Relaxed structures: amorphous SiO2/HfO2 with an oxide layer of 50% Sr and 50% U

Each slab has the added oxide between SiO2 below and HfO2 above. Learned potentials melted, quenched and relaxed it. DFT then relaxed only its middle, for up to 12 steps.

A slab (Hf24O112Si24Sr4U4), relaxed in r2SCAN:
168
Lattice="10.5 0 0 0 10.5 0 0 0 30" pbc="T T F"
O 4.05 3.231 5.319
O 6.595 4.036 5.391
O 1.349 4.02 5.571
O 7.47 6.649 5.582
O 6.12 1.372 5.728
O 5.039 7.69 5.737
O 3.249 5.728 5.801
Si 5.555 2.891 5.903
O 6.96 9.418 5.938
O 9.084 4.483 5.99
Si 2.902 4.169 6.051
Si 7.578 5.099 6.156
Si 6.583 7.89 6.218
O 8.576 0.774 6.41
Si 0.034 3.964 6.556
Si 3.808 7.034 6.566
Si 7.029 0.372 6.664
O 2.605 8.134 6.675
O 0.008 2.388 6.943
O 0.534 10.145 6.907
Si 9.966 0.881 7.22
O 5.448 2.96 7.51
O 2.979 3.756 7.642
Si 1.488 8.949 7.561
O 0.316 5.029 7.747
O 6.995 5.216 7.691
O 6.71 7.757 7.842
O 4.504 6.445 7.94
O 0.514 7.755 8.117
O 6.599 0.377 8.289
Si 6.077 6.374 8.409
Si 4.164 3.02 8.467
O 2.411 9.719 8.647
O 9.461 0.794 8.75
Si 0.559 6.25 8.758
O 3.743 1.508 8.875
Si 3.299 0.155 9.642
O 1.958 6.168 9.629
O 4.405 3.933 9.745
Si 6.21 0.42 9.844
O 9.229 8.704 9.766
O 9.853 6.226 9.89
O 6.011 6.134 9.961
Si 9.121 10.281 9.988
O 4.8 10.102 10.082
O 6.084 1.935 10.397
O 7.587 10.412 10.592
Si 5.125 4.993 10.685
Si 9.214 7.431 10.834
O 2.337 0.451 10.907
O 10.134 0.194 11.192
Si 2.354 6.035 11.251
O 3.989 5.779 11.496
O 6.237 4.277 11.608
O 7.881 7.093 11.571
Si 6.552 2.674 11.782
Si 1.077 0.468 11.938
O 1.462 4.957 11.936
O 2.281 7.516 11.992
O 10.223 7.904 12.042
O 8.039 2.335 12.205
Sr 10.032 3.807 12.211
O 0.882 1.791 12.778
O 5.515 2.217 12.945
Si 1.072 8.103 12.891
O 1.269 9.738 13.02
Sr 6.296 6.873 13.243
Sr 8.302 10.464 13.182
O 6.28 9.272 13.549
O 9.384 4.86 14.332
O 0.933 7.449 14.367
O 6.5 4.688 14.648
Sr 2.005 1.415 14.919
U 5.635 2.787 14.943
O 4.354 0.967 15.043
O 3.766 3.737 15
O 6.916 1.012 15.148
Hf 5.522 9.866 15.169
O 8.1 7.415 15.377
O 4.437 8.167 15.485
O 8.871 9.975 15.613
U 8.437 5.205 15.861
Si 1.061 7.349 15.987
O 7.906 3.114 16.107
O 2.502 6.567 16.336
O 10.399 1.95 16.356
Si 8.227 8.674 16.416
Hf 8.435 1.25 16.616
O 1.071 8.842 16.595
O 0.024 6.29 16.709
Si 3.93 7.308 16.744
O 6.679 9.241 16.807
O 5.21 2.889 16.902
O 2.343 2.541 17.044
Hf 3.5 4.213 16.951
O 4.752 5.932 17.071
O 7.563 5.738 17.352
O 9.101 8.498 17.761
O 10.001 3.93 18.099
O 3.865 8.194 18.107
O 9.675 0.637 18.244
O 7.18 1.022 18.291
U 0.69 2.327 18.299
O 2.002 4.506 18.482
Hf 0.34 9.315 18.49
O 1.691 0.471 18.6
O 4.54 0.591 18.647
O 7.007 3.871 18.802
O 4.449 4.019 18.79
Hf 0.424 5.775 18.819
O 6.418 7.542 18.931
O 1.284 7.577 18.924
Hf 5.653 9.28 18.86
Hf 5.619 2.31 19.022
Hf 5.908 5.691 18.985
O 9.466 5.64 20.039
O 4.154 6.043 20.13
Hf 3.119 0.515 20.194
U 8.418 0.586 20.178
O 9.531 2.331 20.166
Hf 2.913 7.671 20.223
O 9.638 9.598 20.236
O 1.692 2.471 20.315
Hf 8.297 4.118 20.293
Hf 3.076 4.181 20.298
O 4.25 9.243 20.396
O 4.205 2.302 20.539
O 6.883 9.76 20.463
O 6.957 2.179 20.691
O 6.813 5.481 20.749
O 1.655 5.749 20.683
O 1.743 9.411 20.668
O 8.072 0.572 22.35
O 8.068 7.567 22.345
O 2.824 0.571 22.356
O 2.821 4.067 22.357
O 8.071 4.069 22.352
O 2.819 7.566 22.351
O 5.541 0.567 22.547
O 5.54 4.066 22.55
O 0.287 7.569 22.54
O 5.539 7.567 22.539
O 0.294 0.571 22.55
O 0.291 4.069 22.551
Hf 1.408 2.32 22.841
Hf 6.656 2.317 22.834
Hf 1.405 5.82 22.835
Hf 6.655 5.818 22.829
Hf 1.405 9.318 22.832
Hf 6.655 9.317 22.827
Hf 4.069 0.565 23.941
Hf 9.318 0.567 23.938
Hf 4.069 4.066 23.942
Hf 9.316 4.068 23.94
Hf 4.068 7.565 23.935
Hf 9.316 7.568 23.932
O 2.77 2.321 24.321
O 8.019 2.32 24.312
O 2.769 5.821 24.312
O 8.018 5.823 24.308
O 2.771 9.316 24.307
O 8.02 9.319 24.302
O 5.213 2.315 24.361
O 10.462 2.319 24.364
O 5.213 5.819 24.356
O 10.46 5.821 24.358
O 5.214 9.313 24.357
O 10.463 9.315 24.357

A slab (Hf24O112Si24Sr4U4), relaxed in r2SCAN:
168
Lattice="10.5 0 0 0 10.5 0 0 0 30" pbc="T T F"
O 5.556 5.339 5.433
O 2.915 6.08 5.46
O 3.831 10.454 5.473
O 4.749 7.971 5.554
O 6.627 9.704 5.577
O 1.243 9.675 5.707
Si 4.431 6.442 5.939
O 7.293 3.114 5.985
O 9.223 9.119 5.975
Si 5.069 9.499 6.012
O 1.045 4.351 6.094
O 0.517 7.113 6.092
Si 2.395 0.167 6.271
O 1.891 1.73 6.326
Si 1.555 5.878 6.35
O 9.864 2.401 6.397
Si 6.113 4.17 6.432
Si 0.204 8.68 6.484
Si 7.862 9.688 6.653
Si 0.844 2.901 6.83
O 4.822 3.277 6.904
Si 8.362 2.306 6.963
O 8.015 0.734 7.142
O 4.457 6.346 7.553
O 5.171 9.845 7.611
O 6.718 4.893 7.77
O 2.683 10.059 7.758
O 1.917 5.953 7.931
O 7.599 8.615 7.868
O 0.293 8.938 8.091
O 8.348 3.036 8.434
O 0.941 3.118 8.444
Si 4.509 2.993 8.484
Si 3.371 5.82 8.616
Si 4.021 10.445 8.593
O 3.85 1.557 8.682
Si 7.117 3.914 9.014
O 3.652 4.265 9.033
O 5.92 2.831 9.203
Si 7.835 8.126 9.4
O 8.721 6.742 9.645
Si 0.024 9.125 9.657
O 3.738 6.87 9.815
O 4.167 9.58 9.926
Si 0.624 3.398 9.995
O 6.333 7.971 10.04
O 8.912 9.254 9.992
O 0.84 10.411 10.243
O 0.212 4.95 10.254
O 0.572 7.74 10.342
Si 4.712 8.083 10.354
O 7.223 4.39 10.565
Si 10.035 6.44 10.644
O 10.095 2.264 10.696
O 1.903 2.582 10.716
Si 0.944 1.29 11.141
O 4.404 8.078 11.91
Si 6.835 3.916 12.137
O 9.836 6.612 12.195
O 6.526 2.219 12.282
O 0.986 0.905 12.669
O 5.589 4.735 12.779
O 8.204 4.088 12.942
Sr 9.112 1.945 13
O 5.568 10.217 12.999
Sr 1.068 8.462 13.067
Si 4.603 8.885 13.317
Si 5.928 1.23 13.475
O 9.274 9.657 13.558
O 3.186 9.397 13.837
Sr 8.827 6.026 14.21
O 5.304 7.659 14.153
O 4.762 1.999 14.309
O 3.211 5.674 14.577
O 7.072 1.088 14.681
U 5.038 5.604 14.758
O 0.664 6.481 14.827
Sr 2.326 0.992 14.884
O 10.001 1.24 15.146
O 6.759 5.245 15.121
U 8.992 10.111 15.355
O 7.831 8.256 15.556
O 0.839 9.359 15.61
O 1.881 3.688 15.918
O 9.839 4.34 16.06
Hf 5.627 2.022 16.22
U 1.387 5.436 16.249
O 4.276 0.595 16.605
O 4.681 3.734 16.555
O 2.788 7.5 16.607
O 5.588 7.055 16.727
O 7.497 3.016 16.813
Si 7.147 7.489 16.837
Si 1.498 8.525 16.82
O 8.507 0.187 17.142
O 8.217 6.28 17.195
O 0.425 7.393 17.337
U 9.002 3.793 17.779
O 2.058 9.516 18.013
O 2.663 5.245 18.075
O 7.422 8.418 18.163
Hf 3.999 7.137 18.277
O 5.398 1.927 18.433
O 0.062 2.028 18.443
O 0.034 5.214 18.415
O 2.808 2.076 18.484
Hf 3.859 0.289 18.59
Hf 4.081 3.7 18.629
O 4.821 8.947 18.628
O 5.129 5.495 18.711
Hf 9.255 7.156 18.824
Hf 9.284 0.519 19
O 10.006 9.062 18.968
O 8.178 2.301 19.219
O 8.138 4.873 19.329
O 2.501 7.324 19.713
Hf 1.419 2.09 20.022
Hf 1.385 5.382 20.022
Hf 6.435 8.874 19.981
Hf 1.307 9.015 20.012
O 7.67 0.018 20.108
Hf 6.508 1.791 20.128
O 2.503 0.165 20.179
O 2.727 3.848 20.231
Hf 6.506 5.604 20.17
O 7.781 7.26 20.28
O 5.524 3.656 20.45
O 5.19 0.224 20.457
O 0.069 7.056 20.485
O 0.064 0.388 20.576
O 0.194 3.735 20.58
O 5.243 7.241 20.551
O 1.219 1.963 22.188
O 6.469 1.963 22.186
O 1.22 5.463 22.191
O 6.47 5.465 22.188
O 1.223 8.958 22.193
O 6.471 8.961 22.189
O 3.943 1.971 22.382
O 9.192 1.962 22.381
O 3.941 5.474 22.384
O 9.193 5.466 22.384
O 3.943 8.969 22.384
O 9.194 8.963 22.384
Hf 5.058 0.219 22.67
Hf 10.308 0.214 22.671
Hf 5.057 3.722 22.67
Hf 10.308 3.714 22.671
Hf 5.06 7.22 22.672
Hf 10.312 7.215 22.676
Hf 2.472 1.969 23.772
Hf 7.72 1.962 23.771
Hf 2.472 5.47 23.776
Hf 7.723 5.464 23.773
Hf 2.475 8.967 23.777
Hf 7.723 8.963 23.773
O 1.177 0.219 24.146
O 6.425 0.217 24.145
O 1.176 3.72 24.146
O 6.426 3.718 24.144
O 6.431 7.215 24.146
O 3.618 0.221 24.195
O 8.868 0.213 24.195
O 3.619 3.721 24.196
O 8.867 3.712 24.194
O 1.181 7.214 24.151
O 3.624 7.222 24.203
O 8.872 7.215 24.201

A slab (Hf24O112Si24Sr4U4), relaxed in r2SCAN:
168
Lattice="10.5 0 0 0 10.5 0 0 0 30" pbc="T T F"
O 7.792 6.409 5.368
O 9.318 0.576 5.481
O 6.5 4.325 5.521
O 5.131 6.697 5.476
O 0.735 9.336 5.505
O 4.4 3.028 5.558
O 9.634 3.344 5.652
O 1.735 3.892 5.743
O 7.236 1.981 5.806
O 2.828 7.731 5.765
Si 6.416 5.857 5.942
O 10.344 5.91 5.859
Si 8.843 1.992 6.141
Si 5.953 2.95 6.123
O 9.013 8.357 6.121
Si 9.833 9.723 6.218
Si 0.259 4.372 6.262
Si 9.035 6.769 6.323
Si 2.049 9.017 6.363
Si 3.193 3.701 6.471
O 2.794 10.474 6.47
Si 3.943 6.858 6.578
O 3.531 5.275 6.952
O 3.059 2.506 7.593
O 6.294 5.914 7.572
O 9.304 1.963 7.71
O 5.747 2.725 7.712
Si 2.815 0.906 7.823
O 4.352 7.884 7.815
O 1.593 8.544 7.845
O 9.842 10.011 7.818
O 0.318 4.396 7.889
O 8.743 6.346 7.896
Si 10.226 0.905 8.544
O 1.346 0.961 8.514
O 3.918 0.04 8.708
Si 7.461 5.685 8.674
O 7.516 4.09 8.991
Si 4.074 8.912 9.09
Si 6.284 3.019 9.216
Si 0.899 4.929 9.316
Si 1.281 8.141 9.404
O 0.894 6.566 9.456
O 2.435 4.479 9.648
O 6.866 1.735 10.042
O 4.985 3.557 10.039
O 4.506 6.125 9.97
O 7.115 6.57 9.966
O 2.756 8.499 10.003
O 9.956 0.99 10.1
O 5.351 8.62 10.052
O 10.366 4.243 10.349
O 0.133 8.943 10.291
Si 3.863 4.708 10.425
Si 5.688 7.089 10.568
Si 9.963 10.205 11.103
Si 7.612 1.348 11.454
O 8.349 10.334 11.463
O 8.618 2.596 11.788
Si 9.956 3.567 11.765
O 3.653 4.641 12.016
O 5.738 6.983 12.146
O 0.742 2.633 12.205
O 0.332 0.004 12.426
O 6.551 1.178 12.681
O 9.783 4.685 12.87
Si 0.756 1.384 13.268
Sr 4.265 2.463 13.303
Sr 1.515 5.425 13.592
O 6.201 4.442 13.73
O 2.243 1.152 13.781
U 4.931 5.864 13.847
O 3.542 7.131 13.838
U 6.699 9.954 14.23
O 4.895 10.279 14.318
O 10.085 1.671 14.384
O 8.518 9.741 14.37
O 6.628 7.821 14.492
Sr 8.446 3.863 14.628
O 3.696 4.487 14.564
O 0.807 7.532 14.559
Sr 2.433 9.32 14.63
O 7.535 1.262 15.622
O 0.166 5.019 15.711
O 7.916 5.802 16.119
U 9.27 0.678 16.226
O 5.132 6.348 16.326
O 0.473 0.178 16.418
Hf 0.634 7.053 16.368
U 7.221 7.448 16.528
O 6.683 9.273 16.508
O 2.41 5.936 16.744
O 9.345 8.155 16.845
O 9.551 2.967 16.889
Si 0.418 3.938 16.875
O 1.98 8.511 16.863
O 1.824 3.173 16.978
Si 3.893 5.98 17.308
O 8.708 10.477 18.181
O 4.245 4.671 18.285
O 0.198 4.649 18.372
O 3.916 7.108 18.547
O 7.399 2.163 18.727
O 7.433 4.674 18.737
O 0.461 7.196 18.696
O 7.619 7.458 18.715
O 4.126 2.166 18.833
Hf 2.281 8.442 18.792
Hf 2.314 3.09 18.928
O 0.44 2.176 18.985
Hf 9.392 8.614 19.009
Hf 5.808 3.402 19.12
Hf 9.091 3.355 19.05
O 3.305 9.992 19.194
O 0.702 9.646 19.291
O 2.266 4.714 20.149
O 5.902 10.121 20.109
Hf 7.515 0.664 20.183
Hf 0.49 5.872 20.226
Hf 4.26 0.712 20.298
Hf 0.322 0.757 20.346
Hf 4.089 6.034 20.311
Hf 7.455 6.087 20.252
O 9.282 4.778 20.488
O 5.664 4.742 20.555
O 9.093 9.97 20.591
O 2.26 1.769 20.691
O 9.161 2.067 20.725
O 2.286 7.283 20.687
O 9.285 7.286 20.697
O 5.85 2.124 20.764
O 5.726 7.204 20.763
O 0.505 0.869 22.396
O 4.002 0.87 22.396
O 7.503 0.871 22.398
O 0.505 6.121 22.388
O 4.005 6.122 22.388
O 7.506 6.122 22.39
O 0.505 3.396 22.586
O 4.002 3.396 22.583
O 7.503 3.398 22.585
O 0.504 8.648 22.585
O 4.01 8.649 22.585
O 7.508 8.65 22.582
Hf 2.253 2.279 22.878
Hf 5.752 2.282 22.875
Hf 9.253 2.281 22.877
Hf 2.257 7.533 22.868
Hf 5.758 7.533 22.869
Hf 9.255 7.533 22.871
Hf 0.506 4.869 23.973
Hf 4.004 4.869 23.971
Hf 7.505 4.87 23.973
Hf 0.505 10.116 23.98
Hf 4.007 10.117 23.979
Hf 7.506 10.117 23.979
O 2.253 6.162 24.341
O 5.755 6.165 24.343
O 9.257 6.162 24.345
O 2.252 0.909 24.354
O 5.75 0.914 24.352
O 9.257 0.912 24.352
O 2.255 3.719 24.403
O 5.752 3.724 24.397
O 9.254 3.721 24.4
O 2.257 8.967 24.398
O 5.76 8.97 24.401
O 9.253 8.968 24.404

A slab (Hf24O112Si24Sr4U4), relaxed in r2SCAN:
168
Lattice="10.5 0 0 0 10.5 0 0 0 30" pbc="T T F"
O 3.676 7.601 5.346
O 3.082 10.198 5.479
O 2.122 2.226 5.642
O 2.661 4.949 5.636
O 5.307 5.463 5.561
O 0.123 4.007 5.838
Si 3.829 6.07 5.943
O 5.762 9.239 5.853
Si 4.127 9.036 6.025
O 0.396 0.261 6.07
O 7.866 4.524 6.095
O 7.292 7.121 6.086
O 8.358 9.813 6.149
Si 1.979 0.696 6.218
O 8.884 2.026 6.196
Si 1.704 3.715 6.199
Si 6.698 5.622 6.442
Si 9.169 3.607 6.52
Si 7.172 8.71 6.519
Si 9.377 0.523 6.648
O 3.804 6.419 7.526
O 4.008 9.13 7.641
O 2.336 0.606 7.813
O 1.901 3.538 7.802
O 6.119 5.39 7.994
O 9.402 3.874 8.105
O 7.287 8.563 8.152
O 9.405 0.626 8.275
O 8.967 6.445 8.389
Si 3.455 10.267 8.637
Si 4.685 5.792 8.717
Si 9.754 5.168 9.01
O 0.86 5.498 9.062
Si 8.414 7.812 9.063
O 4.608 0.813 9.16
Si 2.056 4.357 9.176
O 3.638 4.73 9.347
O 9.706 8.739 9.3
Si 9.584 10.326 9.652
O 5.075 6.903 9.788
O 2.778 9.674 9.972
O 6.427 2.525 10.123
O 0.414 0.335 10.425
Si 5.292 1.508 10.463
O 1.803 3.463 10.516
O 7.583 7.476 10.452
O 9.341 4.956 10.59
O 8.277 10.447 10.567
Si 6.122 6.987 11.027
Si 1.634 9.98 11.051
O 4.044 2.213 11.282
O 1.048 8.547 11.461
O 5.887 0.369 11.558
Si 2.901 3.246 11.708
O 6.238 5.507 11.726
Sr 7.554 3.529 11.808
Si 7.446 0.003 11.949
O 0.877 6.103 11.968
O 3.463 4.736 12.111
Si 10.049 5.214 12.063
O 5.29 7.714 12.2
O 2.207 0.11 12.418
Si 1.305 7.515 12.631
O 8.184 1.27 12.73
O 10.229 3.819 12.822
O 7.479 9.304 12.99
O 2.225 2.65 13.063
O 9.006 5.889 13.147
O 2.803 7.357 13.308
U 4.715 5.683 13.368
Si 2.396 1.148 13.646
O 5.268 3.78 13.946
O 0.514 7.913 14.009
Sr 5.194 9.355 14.021
O 3.851 0.918 14.28
Si 8.02 1.54 14.342
O 8.128 3.137 14.451
O 5.806 6.596 14.543
Sr 8.478 7.811 14.538
Hf 9.54 4.518 14.679
O 1.302 0.861 14.82
O 6.569 1.011 14.754
O 3.201 5.472 15.119
O 9.241 0.926 15.247
Hf 2.002 7.125 15.225
Hf 5.008 2.302 15.357
O 0.637 5.603 15.421
Si 0.169 1.488 15.794
O 0.3 3.147 15.769
O 8.312 5.438 16.031
O 3.435 8.349 16.083
O 3.241 2.882 16.309
Hf 1.991 4.378 16.457
O 6.415 8.262 16.52
O 6.317 3.2 16.639
O 5.11 0.916 16.942
O 9.048 8.287 16.928
O 2.218 6.412 17.268
O 0.462 1.185 17.353
Hf 7.59 4.486 17.571
O 8.5 2.61 17.824
Sr 2.91 0.962 17.983
U 3.799 7.499 17.952
U 7.523 8.223 18.046
Hf 6.469 1.643 18.127
O 4.76 5.809 18.273
O 1.578 4.148 18.504
O 2.413 8.98 18.611
O 7.627 10.419 18.687
O 9.343 4.742 18.756
O 7.194 6.067 18.922
U 10.287 2.715 18.996
O 5.413 8.535 19.037
O 6.155 3.474 19.087
O 5.056 1.108 19.532
O 8.746 7.978 19.686
O 1.212 1.83 19.773
O 3.047 6.798 19.928
Hf 5.573 4.966 20.123
O 9.066 1.621 20.193
Hf 1.9 5.106 20.348
Hf 9.006 5.86 20.389
O 0.533 6.711 20.413
Hf 1.79 8.374 20.425
Hf 8.877 10.193 20.443
Hf 5.308 10.005 20.493
O 0.088 4.219 20.892
O 3.724 4.328 20.859
O 0.189 9.481 20.911
O 7.342 4.723 21.03
O 3.538 9.317 21.012
O 7.138 9.482 21.066
O 1.923 0.251 22.603
O 5.423 0.254 22.597
O 8.914 0.253 22.599
O 1.925 5.502 22.607
O 5.427 5.505 22.609
O 8.916 5.503 22.611
O 1.927 2.973 22.796
O 5.424 2.976 22.801
O 8.922 2.977 22.799
O 1.926 8.223 22.799
O 5.429 8.223 22.802
O 8.925 8.223 22.799
Hf 0.175 4.09 23.088
Hf 3.676 4.09 23.09
Hf 7.173 4.093 23.093
Hf 0.174 9.338 23.084
Hf 3.678 9.337 23.083
Hf 7.175 9.339 23.083
Hf 1.925 1.501 24.186
Hf 5.423 1.499 24.186
Hf 8.921 1.502 24.185
Hf 1.926 6.753 24.191
Hf 5.427 6.752 24.195
Hf 8.924 6.753 24.195
O 0.168 0.206 24.555
O 3.677 0.203 24.556
O 7.17 0.206 24.557
O 0.176 2.646 24.608
O 3.672 2.646 24.615
O 7.173 2.648 24.615
O 0.176 5.456 24.562
O 3.675 5.455 24.565
O 7.172 5.456 24.573
O 0.176 7.899 24.613
O 3.676 7.898 24.613
O 7.178 7.901 24.617

A slab (Hf24O112Si24Sr4U4), relaxed in r2SCAN:
168
Lattice="10.5 0 0 0 10.5 0 0 0 30" pbc="T T F"
O 2.317 4.683 5.261
O 10.159 4.002 5.423
O 4.77 3.497 5.454
O 4.715 6.122 5.531
O 7.372 3.883 5.813
Si 3.841 4.795 5.853
O 1.594 2.268 6.035
Si 1.159 3.825 6.049
O 6.919 7.622 6.065
O 6.469 1.469 6.286
Si 6.066 3.047 6.337
O 2.811 0.039 6.407
Si 8.874 3.632 6.375
O 8.157 9.908 6.408
Si 5.41 7.195 6.541
O 4.389 8.449 6.609
O 8.982 2.022 6.668
O 9.612 7.793 6.822
Si 8.081 8.376 6.949
Si 7.846 0.887 6.964
Si 2.26 1.358 7.183
Si 3.17 9.232 7.3
O 3.602 4.779 7.452
O 1.856 8.238 7.467
O 1.033 4.197 7.636
O 8.996 4.578 7.697
O 5.712 3.369 7.909
Si 0.318 7.854 7.942
O 3.384 2.216 7.996
O 5.585 6.609 8.056
O 1.217 0.791 8.286
Si 4.162 3.597 8.395
O 7.768 0.681 8.549
O 7.567 8.204 8.508
Si 10.361 4.846 8.55
O 0.245 6.421 8.716
O 3.718 9.927 8.677
O 10.392 9.069 8.919
Si 6.691 6.984 9.218
Si 0.518 10.463 9.469
O 7.594 5.662 9.582
Si 8.267 1.288 9.945
O 7.979 2.886 9.943
O 3.95 4.04 9.869
O 9.845 0.876 10.116
O 10.006 4.417 10.065
Si 8.334 4.418 10.316
Si 3.366 10.06 10.269
O 1.724 10.033 10.495
O 6.057 7.516 10.616
O 3.949 0.947 10.825
O 7.406 0.617 11.136
Sr 2.319 4.473 11.343
O 3.907 8.876 11.253
O 8.097 4.667 11.87
Si 5.047 7.805 11.88
O 4.122 6.566 12.312
Si 4.084 1.494 12.36
O 4.074 3.056 12.442
Si 7.048 0.934 12.676
O 5.469 0.87 12.987
O 0.155 1.097 13.058
O 7.679 2.364 13.075
O 1.43 5.88 13.131
O 2.821 0.84 13.217
Sr 2.152 8.1 13.152
O 5.696 8.45 13.243
Si 8.132 3.891 13.28
O 7.767 10.317 13.627
Si 1.498 1.603 13.835
O 1.735 3.199 13.819
Sr 4.425 4.79 13.867
O 9.521 4.105 13.993
O 6.93 4.631 14.12
Hf 9.608 0.166 14.55
Hf 0.757 4.817 14.617
O 0.562 9.235 14.859
O 7.453 7.133 15.046
Hf 6.624 9.007 15.048
O 1.123 1.075 15.355
Si 7.042 5.625 15.412
O 10.321 6.6 15.449
O 2.868 8.292 15.496
O 2.898 5.714 15.569
O 8.889 1.53 15.693
O 8.486 9.293 15.929
O 5.553 5.484 16.05
O 3.445 0.253 16.07
O 6.357 0.444 16.507
O 0.935 4.29 16.544
O 8.177 5.163 16.462
U 1.717 9.759 16.511
O 5.476 8.232 16.553
U 3.798 6.889 16.826
U 9.245 7.089 16.909
Hf 8.3 0.685 17.337
O 0.21 8.333 17.399
Hf 4.693 0.738 17.538
O 10.454 0.386 17.675
O 2.862 8.289 17.993
Si 1.153 4.647 18.071
Sr 6.589 4.524 18.276
O 7.789 7.035 18.264
O 2.527 0.378 18.415
O 8.014 2.362 18.42
O 2.556 5.496 18.354
O 10.464 5.725 18.534
O 4.974 2.41 18.603
O 4.978 6.475 18.641
O 7.772 9.649 18.719
O 5.014 9.795 18.795
O 1.107 3.23 18.887
Hf 6.18 8.18 19.082
Hf 0.859 1.336 19.182
O 9.64 0.906 20.266
Hf 3.301 6.082 20.266
U 3.245 9.613 20.344
Hf 8.34 2.55 20.402
O 9.787 7.939 20.442
O 4.483 7.964 20.509
Hf 8.69 9.51 20.501
Hf 5.029 2.642 20.625
O 9.261 4.315 20.561
O 4.176 4.41 20.588
Hf 10.224 5.963 20.581
O 6.696 3.817 20.668
O 4.274 0.698 20.804
O 1.531 5.133 20.812
O 1.997 7.999 20.807
O 7.074 8.224 20.843
O 1.714 0.603 20.86
O 6.93 1.141 20.954
O 3.059 2.693 22.538
O 8.309 2.69 22.541
O 3.054 6.2 22.535
O 8.306 6.189 22.54
O 3.061 9.691 22.533
O 8.312 9.684 22.541
O 0.533 2.693 22.729
O 5.786 2.691 22.735
O 0.53 6.193 22.729
O 5.781 6.191 22.732
O 0.535 9.692 22.728
O 5.786 9.691 22.734
Hf 1.651 0.942 23.019
Hf 6.901 0.94 23.027
Hf 1.647 4.444 23.02
Hf 6.898 4.443 23.026
Hf 1.65 7.943 23.017
Hf 6.899 7.941 23.025
Hf 4.314 2.69 24.122
Hf 9.566 2.69 24.122
Hf 4.311 6.192 24.12
Hf 9.564 6.191 24.122
Hf 4.314 9.69 24.119
Hf 9.569 9.688 24.121
O 0.215 0.94 24.542
O 3.022 0.943 24.49
O 5.463 0.94 24.547
O 8.275 0.943 24.496
O 0.212 4.442 24.544
O 3.019 4.446 24.491
O 5.459 4.441 24.548
O 8.272 4.443 24.495
O 0.214 7.941 24.544
O 3.021 7.947 24.491
O 5.462 7.939 24.547
O 8.272 7.94 24.498
